Relaxed crystal structures

Sb2Te3 (C2/m), relaxed in optB86b-vdW:
{"group": "C2/m", "cell": {"a": 14.826, "b": 4.292, "c": 10.386, "beta": 96.55}, "sites": [["Sb", "4i", 0.1115, 0, 0.4534], ["Sb", "4i", 0.3046, 0, 0.8618], ["Te", "4i", 0.1185, 0, 0.9557], ["Te", "4i", 0.2819, 0, 0.342], ["Te", "4i", 0.4769, 0, 0.7156]]}

As2Te3 (P-3m1), relaxed in rev-vdW-DF2:
{"group": "P-3m1", "cell": {"a": 4.055, "c": 10.115}, "sites": [["As", "2d", "1/3", "2/3", 0.1843], ["Te", "1a", 0, 0, 0], ["Te", "2d", "1/3", "2/3", 0.6562]]}

Sb2Te3 (P-3m1), relaxed in optB86b-vdW:
{"group": "P-3m1", "cell": {"a": 4.28, "c": 10.53}, "sites": [["Sb", "2d", "1/3", "2/3", 0.1895], ["Te", "1a", 0, 0, 0], ["Te", "2d", "1/3", "2/3", 0.6466]]}

SbAsTe3 (P3m1), relaxed in optB86b-vdW:
{"group": "P3m1", "cell": {"a": 4.161, "c": 10.317}, "sites": [["Te", "1a", 0, 0, 0], ["As", "1b", "1/3", "2/3", 0.1755], ["Te", "1c", "2/3", "1/3", 0.3256], ["Sb", "1c", "2/3", "1/3", 0.8009], ["Te", "1b", "1/3", "2/3", 0.6274]]}

As2Te3 (P63mc), relaxed in rev-vdW-DF2:
{"group": "P6_3mc", "cell": {"a": 4.069, "c": 19.797}, "sites": [["As", "2a", 0, 0, 0.1566], ["As", "2b", "1/3", "2/3", 0.8443], ["Te", "2b", "1/3", "2/3", 0.2499], ["Te", "2b", "1/3", "2/3", 0.5747], ["Te", "2a", 0, 0, 0.4255]]}

SbAsTe3 (P-3m1), relaxed in optB86b-vdW:
{"group": "P-3m1", "cell": {"a": 4.159, "c": 20.561}, "sites": [["Te", "2d", "1/3", "2/3", 0.0745], ["Sb", "2d", "1/3", "2/3", 0.838], ["Te", "2c", 0, 0, 0.2616], ["As", "2d", "1/3", "2/3", 0.3496], ["Te", "2d", "1/3", "2/3", 0.5747]]}

SbAsTe3 (P-3m1), relaxed in optB86b-vdW:
{"group": "P-3m1", "cell": {"a": 4.163, "c": 20.515}, "sites": [["Te", "1a", 0, 0, 0], ["As", "2d", "1/3", "2/3", 0.088], ["Te", "2d", "1/3", "2/3", 0.8354], ["Te", "2d", "1/3", "2/3", 0.3131], ["Sb", "2d", "1/3", "2/3", 0.6], ["Te", "1b", 0, 0, 0.5]]}

SbAs3Te6 (P3m1), relaxed in optB86b-vdW:
{"group": "P3m1", "cell": {"a": 4.102, "c": 20.349}, "sites": [["Te", "1a", 0, 0, 0], ["As", "1b", "1/3", "2/3", 0.0903], ["Te", "1c", "2/3", "1/3", 0.1686], ["Te", "1b", "1/3", "2/3", 0.3206], ["As", "1c", "2/3", "1/3", 0.398], ["Te", "1a", 0, 0, 0.4881], ["Sb", "1b", "1/3", "2/3", 0.5906], ["Te", "1c", "2/3", "1/3", 0.6799], ["Te", "1b", "1/3", "2/3", 0.8316], ["As", "1c", "2/3", "1/3", 0.91]]}

SbAsTe3 (P-3m1), relaxed in rev-vdW-DF2:
{"group": "P-3m1", "cell": {"a": 4.167, "c": 20.58}, "sites": [["Te", "2d", "1/3", "2/3", 0.0744], ["Sb", "2d", "1/3", "2/3", 0.8381], ["Te", "2c", 0, 0, 0.2615], ["As", "2d", "1/3", "2/3", 0.3497], ["Te", "2d", "1/3", "2/3", 0.5747]]}
